Relaxed structures from a DFT study of one Kr atom in borophosphosilicate glass with three B and two P to 14 Si (modelled as Si28B6P4O75)

They can include metastable forms, forms that only their symmetry keeps from distorting, and reference structures, such as a clean host or a free molecule. Many lattices were held, and may come from another functional. Learned potentials proposed many of the starting structures, and made any amorphous part.

A cell of the film with one added Kr (6 B, 1 Kr, 75 O, 4 P and 28 Si atoms), relaxed in r2SCAN+rVV10:
114
Lattice="11.6022 -0.2262 0.2442 -0.2275 11.764 -0.137 0.246 -0.1383 11.7051" pbc="T T T"
O 1.157 9.848 -0.072
Si 5.865 8.437 0.145
O 4.869 9.656 0.46
O 5.251 7.006 0.611
O 9.744 3.601 0.703
O 8.098 10.782 0.745
O 2.586 3.455 0.789
Si 9.195 0.378 0.913
Si 10.235 5.119 0.974
O 7.236 8.611 0.994
O 2.243 7.833 1.076
P 1.706 9.189 1.217
O 0.161 5.416 1.25
O 4.744 0.441 1.357
B 7.888 9.687 1.528
Si 4.283 10.64 1.575
O 2.699 10.268 1.756
O 4.474 4.778 1.86
Si 5.424 6.088 1.938
P 3.048 4.14 1.981
O 6.952 5.535 1.99
O 9.319 5.844 2.076
O 0.473 9.283 2.171
Kr 1.055 0.961 2.306
B 0.945 5.906 2.257
O 9.409 0.856 2.468
O 2.171 5.325 2.533
B 8.062 6.173 2.473
O 8.326 9.671 2.815
O 5.058 10.349 2.953
O 3.173 3.211 3.238
O 0.499 6.832 3.163
O 5.063 6.933 3.262
O 7.912 7.153 3.399
Si 0.13 8.365 3.494
Si 8.615 8.519 3.916
P 9.057 0.842 3.994
O 7.496 1.019 4.019
O 10.187 8.288 4.06
O 5.221 2.159 4.478
O 9.538 2.251 4.517
Si 4.675 10.27 4.521
O 9.365 11.501 4.64
Si 3.739 2.755 4.69
O 0.969 8.959 4.707
O 3.093 10.492 4.661
Si 5.02 7.225 4.847
Si 6.299 1.153 5.13
O 5.055 8.822 5.102
O 2.838 1.585 5.329
O 0.278 1.945 5.295
O 5.476 11.444 5.282
O 1.392 5.105 5.42
O 3.639 6.619 5.413
O 7.932 8.75 5.366
Si 1.84 9.996 5.557
O 3.755 4.03 5.687
O 10.745 4.177 5.662
B 0.085 5.33 5.709
O 6.306 6.643 5.665
Si 10.546 2.576 5.769
Si 2.874 5.349 6.034
O 1.071 11.355 5.992
Si 1.464 1.199 6.095
Si 7.493 7.533 6.347
O 6.797 1.778 6.535
O 11.331 6.295 6.556
O 8.836 6.595 6.602
O 2.398 9.118 6.789
O 9.959 2.286 7.238
P 10.171 7.043 7.31
O 10.417 8.474 7.387
O 1.44 1.818 7.585
O 2.705 5.564 7.611
O 6.98 8.037 7.781
Si 6.754 1.439 8.119
Si 3.059 9.251 8.24
O 5.703 0.253 8.412
O 4.479 8.517 8.352
O 3.178 10.836 8.522
O 8.196 0.932 8.593
Si 9.638 1.638 8.675
O 10.074 6.331 8.714
Si 5.82 7.781 8.867
O 3.595 1.682 9.026
Si 2.049 2.15 9.048
O 6.355 2.729 9.013
O 10.645 0.485 9.129
Si 2.221 5.288 9.128
O 5.566 6.199 9.115
Si 4.316 0.254 9.226
O 1.976 3.716 9.322
O 2.05 8.621 9.329
O 0.827 6.003 9.432
O 0.295 10.618 9.557
O 9.671 2.785 9.833
B 4.713 5.506 9.937
Si 11.028 6.439 10.044
O 3.396 5.869 10.06
O 1.219 1.352 10.187
Si 0.838 9.257 10.169
O 6.358 8.364 10.269
Si 11.59 0.079 10.363
O 11.255 7.957 10.54
Si 6.163 3.191 10.563
O 5.13 4.403 10.598
O 4.532 0.015 10.806
O 7.593 3.671 11.16
O 10.282 5.696 11.244
Si 8.974 2.853 11.305
O 5.616 2.016 11.529
O 10.831 0.035 11.807
B 5.039 0.822 11.79
O 8.6 1.361 11.827

A cell of the film with one added Kr (6 B, 1 Kr, 75 O, 4 P and 28 Si atoms), relaxed in r2SCAN+rVV10:
114
Lattice="11.6022 -0.2262 0.2442 -0.2275 11.764 -0.137 0.246 -0.1383 11.7051" pbc="T T T"
O 1.098 9.889 -0.044
Si 5.741 8.448 0.163
O 4.709 9.625 0.516
O 5.21 6.988 0.635
O 2.514 3.438 0.799
O 9.713 3.671 0.757
O 8.157 10.826 0.806
Si 9.281 0.401 0.949
Si 10.22 5.191 0.97
O 7.135 8.707 0.954
O 2.236 7.922 1.144
O 4.687 0.443 1.31
O 0.138 5.481 1.266
P 1.639 9.255 1.259
B 7.835 9.727 1.541
Si 4.179 10.671 1.601
O 2.576 10.383 1.814
O 4.433 4.738 1.86
Si 5.386 6.05 1.946
P 2.999 4.111 1.989
O 6.924 5.516 1.983
O 9.28 5.959 2.023
O 0.376 9.3 2.175
B 0.927 5.923 2.288
O 9.499 0.88 2.508
B 8.013 6.2 2.454
O 2.14 5.308 2.554
O 8.222 9.663 2.846
O 4.97 10.406 2.973
O 3.127 3.162 3.232
O 0.501 6.85 3.204
O 5.024 6.879 3.276
O 7.829 7.154 3.4
Si 0.069 8.376 3.501
Si 8.547 8.51 3.931
P 9.081 0.811 4.02
O 7.514 0.965 4.005
O 10.118 8.253 4.047
O 5.228 2.118 4.435
Si 4.651 10.266 4.55
O 9.511 2.213 4.595
O 9.384 11.454 4.646
Si 3.751 2.726 4.669
O 0.898 9.007 4.699
O 3.077 10.46 4.76
Si 5.012 7.205 4.852
Si 6.31 1.129 5.111
O 5.066 8.805 5.073
O 2.861 1.563 5.338
O 0.305 1.939 5.269
O 5.481 11.429 5.302
O 1.429 5.071 5.432
O 3.632 6.622 5.446
O 7.902 8.721 5.402
O 10.784 4.188 5.52
O 3.803 4.018 5.642
Si 1.78 9.984 5.599
B 0.117 5.318 5.655
O 6.292 6.609 5.671
Si 10.593 2.601 5.757
Si 2.911 5.317 6.039
O 1.049 11.364 6.03
Si 1.478 1.202 6.101
Si 7.482 7.483 6.365
O 6.813 1.786 6.501
O 11.348 6.261 6.526
O 8.843 6.558 6.583
O 2.258 9.058 6.831
O 10.108 2.43 7.283
P 10.189 7.023 7.262
O 10.441 8.454 7.287
O 1.468 1.842 7.584
O 2.767 5.485 7.622
O 6.971 7.94 7.817
Si 6.828 1.49 8.095
O 4.439 8.369 8.211
Si 3.074 9.21 8.201
O 3.334 10.794 8.364
O 5.844 0.263 8.451
O 8.304 1.06 8.537
Si 9.733 1.771 8.703
O 10.103 6.346 8.683
O 3.669 1.642 8.935
Si 5.761 7.699 8.853
Si 2.128 2.124 9.037
O 6.396 2.779 8.976
Si 2.253 5.251 9.133
O 5.577 6.114 9.135
Si 4.401 0.219 9.159
O 10.742 0.634 9.193
O 2.042 3.68 9.362
O 0.851 5.973 9.383
O 2.145 8.689 9.41
Kr 8.7 9.882 9.492
O 0.317 10.642 9.535
O 9.699 2.9 9.874
B 4.708 5.454 9.964
Si 11.067 6.44 10.005
O 3.401 5.861 10.083
O 1.362 1.306 10.205
Si 0.868 9.291 10.172
O 6.138 8.356 10.273
Si 11.669 0.113 10.398
Si 6.169 3.165 10.543
O 11.315 7.957 10.484
O 5.094 4.342 10.626
O 4.509 -0.048 10.75
O 7.574 3.649 11.19
O 10.313 5.72 11.213
Si 8.987 2.891 11.341
O 5.634 1.938 11.442
B 5.018 0.769 11.727
O 8.692 1.376 11.842
O 10.93 0.062 11.856

A cell of the film with one added Kr (6 B, 1 Kr, 75 O, 4 P and 28 Si atoms), relaxed in r2SCAN+rVV10:
114
Lattice="11.6022 -0.2262 0.2442 -0.2275 11.764 -0.137 0.246 -0.1383 11.7051" pbc="T T T"
O 1.485 8.833 0.022
Si 5.774 8.575 0.111
O 4.771 9.812 0.344
O 10.739 0.455 0.355
O 8.363 1.545 0.353
O 5.13 7.158 0.574
O 9.802 3.655 0.686
O 8.296 10.8 0.713
O 2.536 3.354 0.81
Si 10.239 5.189 0.914
O 7.131 8.763 0.967
Si 9.291 0.44 1.071
O 0.163 5.499 1.208
O 4.735 0.615 1.298
Si 4.178 10.819 1.446
P 1.899 9.143 1.48
B 7.893 9.761 1.495
O 2.538 10.58 1.467
O 4.398 4.833 1.668
O 6.919 5.648 1.724
Si 5.363 6.136 1.816
P 3.042 4.099 1.948
O 9.283 5.923 1.975
O 2.772 8.127 2.071
O 0.52 9.291 2.212
B 0.914 5.863 2.289
B 8.001 6.251 2.308
O 2.116 5.229 2.555
O 9.482 0.781 2.656
O 8.273 9.725 2.799
O 4.914 10.47 2.831
O 3.326 3.205 3.204
O 0.482 6.799 3.184
O 5.096 6.779 3.252
O 7.815 7.198 3.266
Si 0.083 8.334 3.497
Si 8.55 8.523 3.844
O 10.117 8.237 3.938
O 7.48 0.821 4.083
P 9.046 0.682 4.153
Si 4.507 10.268 4.376
O 2.912 10.455 4.454
O 5.269 2.135 4.594
Kr 7.499 4.271 4.603
Si 3.78 2.741 4.695
O 9.477 2.072 4.751
Si 4.917 7.216 4.779
O 0.808 8.918 4.786
O 9.346 11.321 4.775
O 4.915 8.819 4.907
Si 6.275 1.019 5.179
O 0.316 1.904 5.215
O 2.863 1.554 5.285
O 3.516 6.6 5.288
O 7.877 8.75 5.293
O 5.285 11.379 5.259
O 1.295 5.017 5.464
Si 1.767 9.979 5.494
O 3.703 4.021 5.682
O 6.162 6.751 5.73
Si 10.561 2.396 5.926
O 10.67 4.013 5.959
B 11.593 5.002 6.036
Si 2.803 5.342 5.984
O 1.055 11.345 5.988
Si 1.489 1.179 6.052
Si 7.415 7.599 6.33
O 11.209 6.264 6.448
O 6.903 1.515 6.58
O 8.725 6.61 6.594
O 2.476 9.174 6.693
P 10.095 7.041 7.242
O 10.356 8.469 7.292
O 10.13 1.902 7.389
O 1.423 1.818 7.533
O 2.707 5.654 7.553
O 6.984 8.198 7.754
Si 6.859 1.283 8.178
Si 3.05 9.369 8.169
O 4.494 8.7 8.329
O 5.716 0.206 8.538
O 3.093 10.958 8.463
O 8.259 0.699 8.715
O 10.062 6.334 8.653
Si 9.747 1.307 8.835
Si 5.815 7.926 8.824
O 3.622 1.796 8.885
O 6.528 2.677 8.933
Si 2.057 2.215 8.966
O 5.542 6.339 8.998
Si 2.229 5.349 9.062
Si 4.258 0.343 9.201
O 1.931 3.782 9.208
O 2.026 8.695 9.202
O 10.729 0.15 9.391
O 0.857 6.098 9.398
B 4.763 5.568 9.814
O 9.784 2.514 9.932
O 3.43 5.852 10.01
Si 11.026 6.501 9.966
O 1.291 1.446 10.158
O 6.34 8.456 10.246
Si 0.983 9.116 10.339
O 0.654 10.667 10.349
Si 6.276 3.229 10.443
O 5.28 4.471 10.411
O 11.229 8.04 10.409
Si 11.758 0.102 10.649
O 4.327 0.19 10.806
O 7.705 3.66 11.07
O 10.31 5.746 11.175
O 5.642 2.101 11.405
Si 9.04 2.802 11.351
B 4.97 0.977 11.727

A cell of the film with one added Kr (6 B, 1 Kr, 75 O, 4 P and 28 Si atoms), relaxed in r2SCAN+rVV10:
114
Lattice="11.6022 -0.2262 0.2442 -0.2275 11.764 -0.137 0.246 -0.1383 11.7051" pbc="T T T"
O 1.392 8.861 0.028
Si 5.844 8.533 0.131
O 8.398 1.474 0.198
O 4.801 9.75 0.321
O 10.775 0.4 0.356
O 9.896 3.569 0.638
O 5.207 7.107 0.576
O 8.344 10.786 0.845
O 2.531 3.289 0.871
Si 9.312 0.451 1.042
Si 10.275 5.099 0.96
O 7.164 8.758 1.035
O 4.775 0.534 1.338
O 0.196 5.447 1.254
P 1.889 9.088 1.471
O 2.575 10.503 1.486
Si 4.216 10.732 1.452
B 7.938 9.73 1.6
O 4.396 4.804 1.65
O 6.922 5.534 1.752
Si 5.392 6.078 1.82
P 3.06 4.065 1.979
O 2.749 8.018 1.976
O 9.303 5.748 2.051
B 0.947 5.82 2.329
O 0.549 9.248 2.274
B 8.018 6.061 2.362
O 9.433 0.947 2.605
O 2.148 5.197 2.592
O 4.964 10.341 2.822
O 8.046 3.077 2.929
O 8.329 9.617 2.901
O 0.519 6.75 3.235
O 5.098 6.753 3.24
O 3.373 3.21 3.251
O 7.844 7.022 3.316
P 8.555 1.859 3.539
Si 0.121 8.278 3.55
Si 8.57 8.344 3.872
O 10.15 8.14 4.002
O 7.462 0.869 4.082
Si 4.589 10.196 4.381
O 2.989 10.364 4.462
O 5.288 2.192 4.687
O 9.439 2.083 4.79
Si 3.794 2.769 4.753
Si 4.957 7.153 4.78
O 0.832 8.891 4.841
O 5.022 8.76 4.948
Si 6.28 1.037 5.201
O 0.288 1.855 5.222
O 5.338 11.363 5.217
O 2.862 1.571 5.295
O 3.532 6.603 5.302
O 7.893 8.557 5.321
O 1.327 5.026 5.488
Si 1.84 9.938 5.514
O 6.178 6.571 5.704
O 3.703 4.031 5.76
B 0.022 5.229 5.793
Si 10.556 2.421 5.894
O 10.704 4.03 5.871
Kr 9.53 10.93 5.919
Si 2.819 5.365 6.033
O 1.129 11.319 5.972
Si 1.495 1.164 6.05
Si 7.415 7.407 6.349
O 11.236 6.236 6.523
O 6.9 1.499 6.614
O 8.723 6.426 6.643
O 2.542 9.146 6.724
P 10.062 6.921 7.313
O 10.129 2.004 7.381
O 10.241 8.361 7.386
O 1.419 1.776 7.541
O 2.702 5.717 7.594
O 6.972 8.049 7.748
Si 6.867 1.276 8.212
Si 3.088 9.315 8.217
O 4.524 8.639 8.416
O 3.134 10.901 8.518
O 5.75 0.171 8.583
O 8.291 0.727 8.714
O 10.056 6.2 8.714
Si 9.761 1.382 8.817
O 3.641 1.742 8.877
Si 5.848 7.847 8.878
Si 2.083 2.182 8.96
O 6.517 2.652 8.991
Si 2.238 5.334 9.094
O 5.554 6.269 9.084
Si 4.287 0.304 9.238
O 1.981 3.755 9.165
O 2.029 8.64 9.215
O 10.744 0.225 9.374
O 0.855 6.035 9.479
O 9.789 2.605 9.883
B 4.758 5.511 9.895
Si 11.019 6.439 10.02
O 3.426 5.813 10.069
O 1.323 1.433 10.171
O 0.624 10.643 10.239
O 6.444 8.398 10.268
Si 0.947 9.093 10.306
O 11.203 8.005 10.37
Si 6.286 3.194 10.51
O 5.252 4.407 10.493
Si 11.771 0.101 10.627
O 4.342 0.175 10.844
O 7.718 3.656 11.109
Si 9.063 2.796 11.327
O 10.314 5.746 11.269
O 5.684 2.054 11.479
B 5.004 0.93 11.779

A cell of the film with one added Kr (6 B, 1 Kr, 75 O, 4 P and 28 Si atoms), relaxed in r2SCAN+rVV10:
114
Lattice="11.6022 -0.2262 0.2442 -0.2275 11.764 -0.137 0.246 -0.1383 11.7051" pbc="T T T"
Si 5.899 8.466 0.071
O 10.602 0.409 0.276
O 8.258 1.536 0.275
O 4.927 9.725 0.313
O 5.248 7.058 0.548
O 9.787 3.588 0.638
O 8.166 10.807 0.744
O 2.562 3.342 0.82
Si 10.216 5.113 0.939
O 7.266 8.639 0.921
Si 9.175 0.446 1.025
O 0.151 5.429 1.2
O 4.812 0.507 1.31
P 1.95 9.013 1.359
O 2.674 10.4 1.424
Si 4.297 10.695 1.424
B 7.895 9.706 1.496
O 4.392 4.825 1.719
O 6.913 5.525 1.885
Si 5.385 6.101 1.852
O 2.748 7.9 1.871
P 3.038 4.087 1.972
O 9.285 5.763 2.073
O 0.588 9.207 2.119
B 0.896 5.822 2.278
Kr 1.064 0.933 2.407
B 8.019 6.135 2.411
O 9.398 0.868 2.586
O 2.091 5.196 2.569
O 8.26 9.68 2.803
O 5.019 10.331 2.815
O 3.311 3.207 3.239
O 0.448 6.763 3.16
O 5.07 6.866 3.22
O 7.872 7.129 3.324
Si 0.122 8.317 3.442
Si 8.582 8.489 3.848
O 10.164 8.284 3.907
P 9.008 0.8 4.096
O 7.445 0.938 4.051
Si 4.573 10.247 4.363
O 2.975 10.449 4.375
O 5.268 2.237 4.651
O 9.453 2.201 4.676
Si 3.756 2.784 4.743
O 0.882 8.901 4.715
O 9.323 11.449 4.722
Si 4.934 7.216 4.774
O 4.966 8.819 4.979
Si 6.264 1.084 5.174
O 5.301 11.423 5.198
O 2.851 1.586 5.326
O 0.284 1.954 5.262
O 3.529 6.62 5.303
O 7.915 8.711 5.301
O 1.269 5.069 5.437
Si 1.82 9.991 5.414
O 6.205 6.658 5.636
O 3.652 4.058 5.733
Si 10.512 2.451 5.905
O 1.058 11.338 5.881
Si 1.46 1.178 6.048
O 10.646 4.063 5.978
B 11.576 5.045 6.047
Si 2.762 5.391 5.999
Si 7.408 7.539 6.295
O 11.211 6.297 6.503
O 6.895 1.537 6.584
O 8.715 6.567 6.616
O 2.558 9.229 6.625
O 10.017 1.923 7.336
P 10.063 7.029 7.292
O 10.287 8.463 7.362
O 1.388 1.718 7.566
O 2.601 5.724 7.561
O 6.876 8.141 7.681
Si 6.808 1.262 8.172
Si 3.004 9.352 8.153
O 4.422 8.662 8.435
O 5.648 0.184 8.474
O 3.039 10.924 8.528
O 8.203 0.666 8.708
O 10.021 6.299 8.692
Si 9.683 1.306 8.783
Si 5.769 7.856 8.808
O 3.57 1.761 8.96
Si 2.006 2.182 8.985
O 6.465 2.63 8.966
O 5.468 6.271 8.965
O 1.855 8.671 9.047
O 1.887 3.762 9.137
Si 2.159 5.341 9.068
Si 4.229 0.309 9.223
O 10.693 0.161 9.308
O 0.79 6.052 9.49
B 4.698 5.518 9.81
O 9.718 2.514 9.88
O 3.37 5.815 10.017
Si 10.958 6.472 10.023
O 1.206 1.455 10.186
O 6.419 8.331 10.2
Si 0.908 9.106 10.263
O 0.576 10.657 10.295
O 5.21 4.429 10.423
O 11.153 8.019 10.444
Si 6.225 3.204 10.468
Si 11.675 0.091 10.599
O 4.391 0.132 10.818
O 7.66 3.681 11.057
O 10.229 5.746 11.244
Si 8.985 2.793 11.304
O 5.626 2.082 11.464
O 1.766 8.702 11.59
B 5.016 0.914 11.755

A cell of the film with one added Kr (6 B, 1 Kr, 75 O, 4 P and 28 Si atoms), relaxed in r2SCAN+rVV10:
114
Lattice="11.6022 -0.2262 0.2442 -0.2275 11.764 -0.137 0.246 -0.1383 11.7051" pbc="T T T"
O 1.283 8.896 0.115
Si 5.663 8.563 0.18
O 10.521 0.16 0.263
O 8.373 1.628 0.336
O 4.593 9.757 0.309
O 9.93 3.67 0.559
O 5.091 7.101 0.608
O 2.441 3.531 0.746
Kr 9.841 8.693 0.758
Si 10.32 5.203 0.865
O 7.86 10.991 0.981
Si 9.153 0.443 1.088
O 6.872 8.855 1.203
O 4.774 0.599 1.263
O 0.184 5.549 1.283
Si 4.132 10.823 1.423
P 1.849 9.209 1.525
O 2.486 10.649 1.467
B 7.59 9.883 1.737
O 4.373 4.805 1.79
O 6.882 5.61 1.823
O 9.248 5.85 1.87
Si 5.332 6.118 1.885
P 2.969 4.128 1.958
O 2.751 8.176 2.035
B 8.012 6.205 2.32
B 0.912 5.92 2.373
O 0.564 9.401 2.382
O 9.568 0.848 2.619
O 2.099 5.259 2.659
O 4.863 10.456 2.808
O 8.062 9.78 3.009
O 3.17 3.083 3.116
O 5.063 6.816 3.297
O 0.47 6.87 3.251
O 7.907 7.155 3.29
Si 0.083 8.402 3.61
Si 8.522 8.522 3.92
O 7.538 0.949 3.997
O 10.113 8.358 3.989
P 9.099 0.81 4.112
O 5.277 2.162 4.41
Si 4.569 10.286 4.385
Si 3.783 2.742 4.588
O 2.978 10.43 4.567
O 9.528 2.221 4.676
Si 4.944 7.244 4.833
O 9.383 11.481 4.79
O 0.819 8.936 4.917
O 5.021 8.851 4.939
Si 6.312 1.115 5.071
O 0.367 1.918 5.22
O 5.383 11.444 5.171
O 2.921 1.615 5.362
O 3.826 4.106 5.44
O 3.538 6.696 5.416
O 7.881 8.671 5.387
O 1.381 5.046 5.558
Si 1.815 9.98 5.601
O 6.177 6.681 5.746
B 0.069 5.254 5.825
Si 10.607 2.431 5.893
O 10.755 4.038 5.99
Si 2.919 5.326 5.992
O 1.122 11.373 6.045
Si 1.529 1.209 6.093
O 11.254 6.299 6.413
Si 7.444 7.479 6.379
O 6.899 1.71 6.458
O 8.742 6.455 6.534
O 2.474 9.157 6.824
P 10.073 6.974 7.202
O 10.123 1.891 7.32
O 10.218 8.416 7.267
O 1.415 1.828 7.583
O 2.985 5.335 7.594
O 7.1 8.018 7.852
Si 6.825 1.432 8.052
Si 3.196 9.398 8.231
O 5.639 0.376 8.291
O 4.683 8.803 8.284
O 3.142 10.994 8.463
O 8.186 0.775 8.61
O 10.064 6.242 8.602
Si 9.709 1.286 8.749
O 6.5 2.774 8.904
Si 5.888 7.915 8.899
Si 2.293 5.231 9.046
O 3.526 1.808 9.069
Si 1.95 2.18 9.071
O 0.942 6.079 9.068
O 5.479 6.368 9.099
Si 4.298 0.399 9.166
O 10.624 0.068 9.296
O 1.814 3.739 9.35
O 2.365 8.712 9.42
Si 11.153 6.455 9.803
O 9.811 2.472 9.863
B 4.741 5.566 9.917
O 3.393 5.776 10.087
O 11.43 8.012 10.061
O 1.091 1.416 10.202
O 0.663 10.638 10.19
O 6.38 8.44 10.344
Si 1.085 9.111 10.293
Si 6.333 3.275 10.448
O 5.314 4.497 10.518
Si 11.619 -0.009 10.58
O 4.617 0.148 10.721
O 7.793 3.723 10.998
O 10.555 5.79 11.126
Si 9.108 2.831 11.281
O 5.764 2.123 11.43
B 5.135 0.958 11.695

A cell of the film with one added Kr (6 B, 1 Kr, 75 O, 4 P and 28 Si atoms), relaxed in r2SCAN+rVV10:
114
Lattice="11.586 -0.1033 0.2494 -0.1051 11.793 0.2544 0.2481 0.2535 11.7058" pbc="T T T"
O 8.384 1.17 0.434
Si 7.286 2.373 0.422
O -0.02 9.667 0.443
Si 1.849 6.98 0.722
O 2.152 8.602 0.798
O 0.27 6.729 0.888
O 1.89 11.076 0.896
O 5.897 1.764 1.023
O 9.563 7.992 1.059
Si 5.426 10.32 1.198
O 7.021 10.641 1.246
O 7.778 3.606 1.321
B 5.949 7.667 1.342
O 5.189 8.781 1.615
O 0.095 0.919 1.675
O 9.576 5.436 1.798
Si 10.39 6.799 1.788
O 2.71 6.261 1.891
Si 1.431 0.063 1.966
Si 8.949 4.056 2.34
O 4.773 11.332 2.284
Si 5.529 0.992 2.397
O 2.578 1.083 2.381
O 10.029 2.853 2.378
O 6.156 6.793 2.369
O 9.361 0.261 2.936
Si 10.522 1.407 2.884
O 6.846 0.862 3.291
O 4.542 1.87 3.332
O 10.658 7.322 3.333
B 3.191 1.716 3.402
O 1.036 10.774 3.381
Si 2.728 6.244 3.515
O 8.286 4.298 3.789
O 1.408 7.137 3.948
Si 5.703 7.062 3.92
Si 8.127 0.22 3.985
O 4.092 6.898 4.062
O 2.554 4.792 4.158
O 11.005 1.583 4.444
O 11.283 5.126 4.448
P 11.488 6.568 4.429
O 6.066 8.546 4.401
O 2.515 2.227 4.461
B 1.458 10.527 4.652
O 7.73 10.514 4.746
O 6.532 6.028 4.824
O 2.713 10.896 5.049
Si 7.554 4.818 5.12
O 8.533 1.169 5.239
Si 2.82 3.621 5.23
Si 6.508 9.702 5.419
O 0.565 9.921 5.486
O 5.275 10.735 5.644
Si 10.003 1.624 5.721
O 4.352 3.782 5.714
O 11.109 7.339 5.717
O 6.721 3.6 5.764
B 5.498 3.172 6.164
O 8.674 5.284 6.215
Si 0.296 8.586 6.332
Si 3.783 10.757 6.268
O 9.988 3.034 6.465
O 1.81 3.62 6.5
O 10.493 0.507 6.812
O 1.692 7.982 6.835
O 6.984 9.04 6.816
O 3.701 0.203 7.015
O 5.46 2.119 7.023
O 3.596 9.383 7.08
Si 9.44 4.314 7.271
B 2.777 8.419 7.55
O 0.883 1.385 7.755
O 10.864 8.777 7.767
Si 4.354 1.369 7.928
Si 1.705 2.794 7.888
O 10.758 5.014 7.963
P 11.015 0.754 8.273
O 3.167 2.366 8.397
O 8.387 3.92 8.417
Si 7.252 9.345 8.375
O 8.707 10.04 8.565
O 3.085 7.812 8.718
O 0.876 3.701 8.944
O 5.827 4.461 8.903
O 1.049 6.134 8.895
Si 10.245 9.703 8.904
O 6.065 10.307 8.902
O 3.567 5.261 8.984
O 11.117 11.082 9.025
O 10.196 1.592 9.135
O 5.088 0.812 9.244
O 7.265 7.987 9.238
P 11.567 4.888 9.31
B 4.895 5.374 9.311
Si 2.557 6.469 9.425
Si 7.333 4.276 9.562
O 5.253 6.468 10.068
Si 5.867 11.402 10.077
O 7.704 5.668 10.321
O 10.408 8.902 10.297
O 2.021 10.164 10.335
Si 6.768 6.982 10.39
O 10.778 4.942 10.527
O 7.364 11.84 10.527
O 7.224 3.09 10.628
O 2.55 6.649 11.016
O 5.128 10.807 11.397
Kr 3.224 3.4 11.694
O 6.745 7.725 11.815
Si 10.345 9.441 11.814
P 1.734 10.079 11.756
O 9.535 10.82 11.796
Si 8.211 11.713 11.903

A cell of the film with one added Kr (6 B, 1 Kr, 75 O, 4 P and 28 Si atoms), relaxed in r2SCAN+rVV10:
114
Lattice="11.586 -0.1033 0.2494 -0.1051 11.793 0.2544 0.2481 0.2535 11.7058" pbc="T T T"
O 8.475 1.193 0.374
Si 7.386 2.397 0.374
O -0.023 9.628 0.502
Si 1.793 6.925 0.768
O 2.152 8.535 0.787
O 1.906 11.004 0.932
O 5.983 1.807 0.958
O 0.21 6.741 0.95
B 5.978 7.802 1.235
O 9.528 8.026 1.153
Si 5.442 10.421 1.213
O 7.872 3.619 1.285
O 7.034 10.751 1.272
O 5.229 8.881 1.644
O 11.603 0.669 1.923
O 9.533 5.494 1.927
O 2.654 6.187 1.915
Si 10.363 6.845 1.895
O 10.187 2.87 2.235
O 6.215 6.842 2.165
Si 1.297 11.802 2.226
O 2.497 1.118 2.288
Si 5.506 1.133 2.345
Si 9.046 4.014 2.317
O 4.773 11.449 2.274
Si 10.494 1.405 2.837
O 9.216 0.397 2.891
O 4.442 2.077 3.111
B 3.114 1.812 3.264
O 6.723 1.051 3.386
O 10.702 7.37 3.428
O 1.063 10.747 3.415
Si 2.778 6.242 3.526
Si 5.811 7.014 3.739
O 8.426 4.007 3.807
O 4.199 6.882 3.909
Si 8.017 0.316 3.973
O 1.483 7.165 3.995
O 2.625 4.838 4.26
O 10.934 1.585 4.408
O 2.459 2.256 4.365
O 11.387 5.11 4.354
O 6.222 8.428 4.368
O 6.674 5.881 4.468
P 11.568 6.552 4.456
O 7.581 10.584 4.599
B 1.382 10.464 4.706
Si 7.635 4.72 5.009
Si 2.833 3.575 5.229
O 2.602 10.811 5.199
O 8.496 1.109 5.302
Si 6.496 9.664 5.35
O 0.426 9.833 5.451
O 5.148 10.514 5.624
Si 9.976 1.595 5.719
O 4.369 3.626 5.704
O 6.742 3.611 5.75
O 11.197 7.196 5.812
O 8.718 5.28 6.1
B 5.553 3.154 6.201
Si 0.278 8.537 6.389
Si 3.729 10.75 6.359
O 9.941 2.998 6.48
O 1.827 3.55 6.499
O 10.553 0.485 6.777
O 7.102 9.146 6.756
O 3.812 0.349 6.902
Kr 5.05 6.704 6.871
O 1.715 8.08 6.925
O 5.582 2.214 7.179
Si 9.423 4.329 7.219
O 3.485 9.576 7.434
O 0.92 1.328 7.785
B 2.708 8.522 7.763
O 10.816 8.686 7.81
Si 1.717 2.754 7.903
O 10.758 4.987 7.914
Si 4.408 1.423 7.954
P 11.043 0.698 8.255
Si 7.27 9.357 8.341
O 3.185 2.374 8.431
O 8.327 4.058 8.356
O 8.718 10.015 8.647
O 0.85 3.664 8.924
O 1.004 6.096 8.894
O 2.972 7.827 8.894
O 6.085 10.307 8.893
O 5.783 4.464 9.036
Si 10.254 9.65 8.95
O 11.149 11.019 8.989
O 10.198 1.517 9.111
O 3.522 5.227 9.117
O 7.195 7.935 9.093
O 5.08 0.788 9.259
P 11.529 4.842 9.28
B 4.849 5.369 9.442
Si 2.483 6.425 9.5
Si 7.337 4.342 9.575
Si 5.891 11.397 10.074
O 5.208 6.49 10.165
O 7.677 5.733 10.358
Si 6.733 7.045 10.353
O 10.427 8.868 10.354
O 1.974 10.14 10.354
O 10.706 4.878 10.475
O 7.386 11.842 10.516
O 7.352 3.109 10.581
O 2.437 6.512 11.091
O 5.15 10.835 11.403
O 6.74 7.968 11.676
P 1.724 10.028 11.78
O 9.542 10.809 11.8
Si 10.339 9.427 11.865
Si 8.243 11.739 11.887
